Relaxed point defects in ZnH2C4O4 (C2/c)

Each is one defect in a periodic cell, named by the atoms that it adds and removes. Nearby atoms may have rearranged, and its site needn't be the most stable one. Unless it was free, the lattice is the bulk crystal's, which may come from another functional.

Au in place of one Zn atom (AuC32H16O32Zn7, charge +1), loosely relaxed in r2SCAN:
88
Lattice="8.2414 -5.2958 -0.0401 8.2414 5.2958 -0.0401 -2.8073 0 10.9984" pbc="T T T"
C 5.708 -1.715 0.223
H 4.731 -1.246 0.162
C 9.942 -4.074 0.319
H 8.969 -3.598 0.34
C 13.865 -1.534 0.294
H 12.913 -1.016 0.273
C 9.762 1.148 0.331
H 8.8 1.649 0.315
O 6.805 -3.652 0.998
C 5.81 -2.857 1.165
O 2.993 -0.59 1.24
O 11.023 -0.622 1.257
C 9.92 0.012 1.267
C 1.973 0.144 1.303
O 6.875 2.024 1.32
C 5.78 2.668 1.322
O 4.933 -2.993 2.063
O 8.97 -0.305 2.051
O 4.842 2.413 2.148
O 1.161 -0.087 2.279
Au 7.541 -4.812 2.71
Zn 3.52 -1.812 2.734
Zn 11.558 -1.809 2.682
Zn 7.54 0.832 2.708
O 13.926 -0.092 3.134
O 10.235 2.413 3.267
O 10.145 -2.99 3.353
O 6.11 -0.306 3.365
C 5.159 0.011 4.148
C 13.112 0.144 4.108
O 8.202 2.024 4.097
C 9.296 2.668 4.095
O 4.055 -0.621 4.158
O 12.089 -0.585 4.174
C 9.269 -2.853 4.252
O 8.272 -3.647 4.421
C 5.132 -4.077 5.097
H 6.105 -3.597 5.075
C 1.214 -1.534 5.122
H 2.167 -1.018 5.144
C 5.317 1.146 5.085
H 6.278 1.647 5.102
C 9.366 -1.709 5.19
H 10.343 -1.236 5.248
H 7.348 -1.658 5.833
C 8.334 -1.208 5.871
H 3.363 1.034 5.871
H 11.439 1.107 5.852
C 4.318 1.55 5.875
C 12.397 1.616 5.874
H 7.498 3.629 5.876
C 8.457 4.137 5.891
C 8.509 -0.015 6.742
O 9.611 0.611 6.698
O 5.438 -1.931 6.828
C 4.469 2.686 6.815
O 5.538 3.369 6.758
C 4.339 -2.562 6.867
C 0.372 -0.026 6.881
O 1.492 0.569 6.905
O 7.559 0.344 7.506
O -0.606 0.322 7.617
O 3.535 2.95 7.639
O 3.399 -2.284 7.672
Zn 10.173 1.815 8.143
Zn 6.137 -0.755 8.211
Zn 6.137 4.54 8.208
Zn 2.096 1.815 8.272
O 8.873 -2.284 8.743
O 12.88 0.322 8.796
O 8.734 2.95 8.776
O 4.706 0.339 8.905
C 7.933 -2.559 9.549
C 11.901 -0.027 9.532
O 10.782 0.569 9.508
O 6.835 -1.927 9.593
C 7.803 2.688 9.602
C 3.756 -0.019 9.669
O 2.653 0.606 9.716
O 6.735 3.374 9.66
C 3.932 -1.21 10.542
H 8.908 1.034 10.544
C -0.127 1.62 10.545
C 7.955 1.551 10.54
H 4.772 3.627 10.536
C 3.814 4.136 10.522
H 4.92 -1.657 10.581
H 0.833 1.116 10.567

Au in place of one Zn atom (AuC32H16O32Zn7, charge +3), loosely relaxed in r2SCAN:
88
Lattice="8.2414 -5.2958 -0.0401 8.2414 5.2958 -0.0401 -2.8073 0 10.9984" pbc="T T T"
H 8.561 -4.035 0.048
H 7.992 -1.079 -0.015
H 12.909 -1.095 0.095
C 13.884 -1.567 0.167
C 1.31 0.896 0.339
H 4.91 -1.201 0.371
C 9.932 1.35 0.427
H 9.003 1.909 0.447
C 5.962 -1.397 0.566
C 5.791 2.585 1.134
O 6.92 2.016 1.207
O 11.173 -0.396 1.409
C 1.479 -0.113 1.381
C 10.058 0.218 1.359
O 2.569 -0.736 1.487
C 6.265 -2.335 1.564
O 7.698 -2.608 1.836
O 4.796 2.215 1.851
O 9.051 -0.138 2.057
O 5.539 -3.133 2.192
O 0.552 -0.407 2.275
Au 7.104 -4.592 2.412
Zn 11.71 -1.889 2.477
Zn 7.498 0.905 2.689
O 9.98 -2.75 3.027
Zn 3.083 -1.727 3.056
O 14.3 -0.761 3.241
O 7.816 -2.123 3.264
O 5.968 -0.199 3.251
O 10.137 2.195 3.486
C 9.127 -2.136 3.662
C 13.406 -0.356 4.146
C 5.094 0.012 4.147
O 12.346 -1.017 4.162
O 4.078 -0.756 4.281
O 8.071 1.9 4.254
C 9.179 2.5 4.296
C 9.292 -1.356 4.877
C 13.654 0.769 5.046
H 10.328 -1.117 5.111
C 5.218 1.138 5.085
H 6.134 1.714 5.057
H 6.436 -4.206 5.266
C 9.37 3.598 5.257
H 2.119 -1.265 5.404
H 7.252 -1.199 5.46
H 11.6 1.04 5.481
C 8.283 -0.911 5.638
C 12.619 1.375 5.659
C 4.229 1.454 5.93
H 7.362 3.646 5.89
H 3.309 0.882 5.97
C 8.348 4.095 5.958
C 4.547 -2.793 6.669
O 5.67 -2.201 6.683
C 8.546 0.004 6.788
O 9.667 0.594 6.782
O 5.442 3.277 6.797
C 0.278 -0.043 6.909
O 1.398 0.551 6.899
C 4.365 2.606 6.858
O 3.576 -2.469 7.413
O -0.698 0.332 7.629
O 7.644 0.182 7.659
O 3.424 2.895 7.663
Zn 6.145 -0.975 8.141
Zn 10.302 1.849 8.136
Zn 6.095 4.476 8.172
Zn 1.963 1.781 8.29
O 4.643 0.163 8.729
O 12.891 0.325 8.716
O 8.853 3.001 8.735
O 8.703 -2.491 8.953
C 11.969 0.064 9.546
O 6.597 -2.17 9.631
C 7.92 2.74 9.562
O 6.833 3.392 9.606
C 7.706 -2.79 9.672
C 3.807 0.06 9.666
O 2.697 0.659 9.743
O 10.929 0.786 9.659
H 9.003 1.064 10.503
C 8.085 1.64 10.542
H 4.837 3.7 10.533
C 3.869 4.192 10.493
C -0.423 1.4 10.711
C 4.139 -0.84 10.817
H 0.575 1.027 10.923

Au in place of one Zn atom (AuC32H16O32Zn7, charge -1), loosely relaxed in r2SCAN:
88
Lattice="8.2414 -5.2958 -0.0401 8.2414 5.2958 -0.0401 -2.8073 0 10.9984" pbc="T T T"
C 9.737 -4.072 0.243
H 8.767 -3.588 0.199
C 9.788 1.041 0.299
H 8.826 1.539 0.272
C 13.961 -1.532 0.393
C 5.629 -1.353 0.363
H 13 -1.034 0.37
H 4.733 -0.747 0.446
O 6.691 -3.364 1.015
C 5.711 -2.633 1.147
O 11.009 -0.771 1.195
C 9.933 -0.102 1.232
C 1.582 0.138 1.288
O 7.003 2.054 1.433
C 5.883 2.658 1.401
O 2.693 -0.444 1.488
O 4.676 -2.932 1.882
O 0.484 -0.105 1.865
O 8.985 -0.382 2.033
O 4.909 2.327 2.148
Zn 11.658 -1.858 2.705
Zn 3.376 -1.825 2.712
Zn 7.567 0.731 2.752
O 14.303 -0.36 3.334
O 6.061 -0.341 3.349
O 10.258 2.208 3.324
O 10.275 -2.983 3.454
Au 0.12 -0.395 3.936
O 12.176 -0.505 4.002
C 13.34 0.035 4.032
O 8.205 -3.293 4.236
C 9.259 -2.626 4.162
O 4.029 -0.695 4.19
C 5.119 -0.048 4.151
C 9.354 2.422 4.195
O 8.303 1.707 4.286
H 6.205 -3.564 4.921
H 10.253 -0.775 4.874
C 5.27 -4.109 4.999
C 9.371 -1.394 4.99
C 5.284 1.094 5.084
H 6.258 1.568 5.124
C 9.495 3.602 5.091
H 2.251 -1.297 5.285
H 3.297 1.062 5.771
C 4.266 1.543 5.824
C 12.566 1.525 5.843
C 8.405 4.103 5.849
C 8.429 -1.087 5.886
H 11.644 0.958 5.896
H 7.546 -1.707 5.982
H 7.508 3.503 5.963
C 4.462 -2.629 6.807
O 5.53 -1.944 6.769
C 8.543 0.079 6.781
O 9.638 0.723 6.786
C 4.404 2.683 6.758
O 5.514 3.3 6.788
C 0.344 -0.081 6.865
O 1.459 0.529 6.873
O 7.562 0.415 7.525
O 3.421 3.015 7.494
O 3.508 -2.336 7.605
O -0.619 0.251 7.626
Zn 6.099 -0.698 8.157
Zn 10.313 1.841 8.232
Zn 1.978 1.899 8.171
Zn 6.135 4.468 8.227
O 8.758 -2.275 8.724
O 12.936 0.286 8.846
O 4.652 0.418 8.809
O 8.851 2.951 8.888
C 7.816 -2.553 9.538
O 6.738 -1.883 9.568
C 11.969 -0.041 9.614
C 3.711 0.156 9.633
O 10.846 0.543 9.567
C 7.871 2.623 9.631
O 6.769 3.255 9.619
O 2.661 0.874 9.684
C 7.958 -3.674 10.489
H 4.699 -1.622 10.465
C 3.81 -1.005 10.531
H 8.968 0.983 10.602
H 0.681 1.128 10.579
C 8.003 1.473 10.554
C 3.899 4.155 10.624
H 4.868 3.673 10.658

Au in place of one Zn atom (AuC32H16O32Zn7, atomic moments summing to 0.9 μB), loosely relaxed in r2SCAN:
88
Lattice="8.2414 -5.2958 -0.0401 8.2414 5.2958 -0.0401 -2.8073 0 10.9984" pbc="T T T"
H 4.757 -1.135 0.218
C 5.731 -1.606 0.272
C 13.854 -1.532 0.302
H 12.905 -1.012 0.285
C 9.781 1.147 0.342
H 8.823 1.654 0.326
H 8.957 -3.684 0.42
C 1.7 1.156 0.41
O 6.89 -3.503 1.058
C 5.868 -2.775 1.183
O 3.088 -0.587 1.231
O 11.017 -0.646 1.255
C 9.929 0.008 1.276
C 2 0.052 1.335
O 6.869 2.031 1.324
C 5.762 2.658 1.319
O 4.937 -2.996 2.033
O 8.976 -0.293 2.063
O 4.812 2.376 2.116
O 1.194 -0.273 2.27
Au 7.542 -5.093 2.707
Zn 3.536 -1.841 2.709
Zn 11.54 -1.842 2.706
Zn 7.539 0.836 2.709
O 13.88 -0.271 3.145
O 10.267 2.375 3.3
O 10.142 -2.998 3.382
O 6.101 -0.293 3.352
C 5.148 0.007 4.14
C 13.076 0.055 4.081
O 8.208 2.034 4.089
C 9.316 2.659 4.095
C 9.211 -2.775 4.232
O 4.06 -0.646 4.16
O 11.988 -0.586 4.184
O 8.189 -3.502 4.357
H 6.122 -3.682 4.994
C 13.379 1.158 5.006
C 9.347 -1.606 5.143
C 1.224 -1.532 5.114
H 2.174 -1.013 5.133
C 5.298 1.146 5.075
H 6.256 1.653 5.091
H 10.319 -1.132 5.195
H 7.349 -1.587 5.815
H 3.338 1.04 5.843
H 11.463 1.091 5.847
C 12.429 1.582 5.844
H 7.505 3.631 5.848
C 8.326 -1.122 5.853
C 4.294 1.551 5.857
C 8.46 4.143 5.871
O 9.595 0.678 6.724
C 4.378 -2.597 6.836
O 5.479 -1.97 6.807
C 8.5 0.035 6.76
C 4.445 2.688 6.795
O 5.531 3.346 6.769
C 0.356 -0.021 6.859
O 1.469 0.588 6.885
O 3.436 -2.299 7.638
O -0.624 0.311 7.601
O 7.556 0.361 7.551
O 3.493 2.979 7.588
Zn 6.136 -0.781 8.208
Zn 2.06 1.844 8.247
Zn 10.211 1.844 8.166
Zn 6.136 4.522 8.208
O 8.835 -2.299 8.776
O 12.894 0.31 8.813
O 8.777 2.979 8.826
O 4.715 0.361 8.865
O 10.802 0.589 9.53
C 7.895 -2.596 9.58
O 6.793 -1.969 9.61
C 11.914 -0.021 9.555
C 7.827 2.69 9.62
O 6.741 3.348 9.648
C 3.77 0.035 9.656
O 2.675 0.677 9.69
C 3.81 4.141 10.542
H 4.924 -1.584 10.603
C 3.945 -1.122 10.563
H 8.932 1.042 10.571
H 0.809 1.093 10.57
C -0.158 1.583 10.571
C 7.977 1.553 10.558
H 4.765 3.628 10.564

Au in place of one Zn atom (AuC32H16O32Zn7, charge +2, atomic moments summing to 0.9 μB), loosely relaxed in r2SCAN:
88
Lattice="8.2414 -5.2958 -0.0401 8.2414 5.2958 -0.0401 -2.8073 0 10.9984" pbc="T T T"
H 7.953 -1.211 -0.025
H 8.774 -4.018 0.162
C 13.871 -1.48 0.228
H 12.903 -0.996 0.153
H 4.878 -1.186 0.293
C 1.538 0.893 0.338
C 9.865 1.297 0.401
H 8.934 1.852 0.411
C 5.907 -1.453 0.517
C 5.753 2.651 1.177
C 1.766 -0.166 1.325
C 9.991 0.161 1.331
O 6.886 2.09 1.251
O 2.873 -0.781 1.361
O 11.09 -0.476 1.366
C 6.069 -2.325 1.637
O 7.446 -2.706 1.904
O 4.739 2.26 1.851
O 8.985 -0.169 2.045
O 0.887 -0.496 2.215
O 5.196 -2.837 2.33
Au 7.191 -4.951 2.475
Zn 11.621 -1.906 2.549
Zn 7.509 0.955 2.69
Zn 3.411 -1.873 2.902
O 9.83 -2.768 2.973
O 6.004 -0.143 3.25
O 7.637 -2.293 3.334
O 10.264 2.247 3.451
O 5.924 4.372 3.486
C 8.959 -2.208 3.638
C 5.108 0.071 4.127
O 12.129 -0.965 4.214
O 4.069 -0.66 4.221
C 13.267 -0.421 4.248
O 8.166 2.017 4.16
C 9.292 2.594 4.212
C 9.17 -1.402 4.838
H 10.209 -1.155 5.036
C 13.538 0.725 5.126
C 5.261 1.185 5.08
H 6.189 1.744 5.057
C 1.223 -1.589 5.207
H 6.32 -4.224 5.263
H 2.202 -1.131 5.293
H 7.153 -1.218 5.483
C 8.19 -0.934 5.621
H 11.516 0.95 5.671
C 12.529 1.326 5.773
H 7.457 3.685 5.821
C 4.282 1.515 5.928
C 8.432 4.155 5.889
H 3.353 0.957 5.956
C 4.485 -2.807 6.725
O 5.615 -2.228 6.733
O 9.607 0.58 6.74
C 8.483 -0.006 6.753
O 5.509 3.322 6.8
C 0.345 -0.005 6.871
O 1.454 0.611 6.879
C 4.433 2.65 6.871
O 3.512 -2.441 7.453
O 7.598 0.188 7.637
O -0.633 0.336 7.608
O 3.505 2.923 7.698
Zn 10.232 1.836 8.112
Zn 6.144 -0.999 8.156
Zn 6.143 4.517 8.192
Zn 2.046 1.794 8.298
O 8.79 2.975 8.731
O 4.692 0.16 8.762
O 12.925 0.359 8.764
O 8.786 -2.43 8.898
C 7.816 -2.759 9.646
O 6.696 -2.161 9.633
C 11.977 0.099 9.566
O 10.906 0.782 9.619
C 7.871 2.724 9.576
O 6.796 3.397 9.64
C 3.833 0.02 9.677
O 2.73 0.638 9.738
C 12.108 -1.04 10.511
H 8.96 1.05 10.51
C 8.032 1.611 10.541
C -0.246 1.415 10.649
H 4.828 3.753 10.6
C 4.112 -0.938 10.793
H 0.758 1.025 10.78
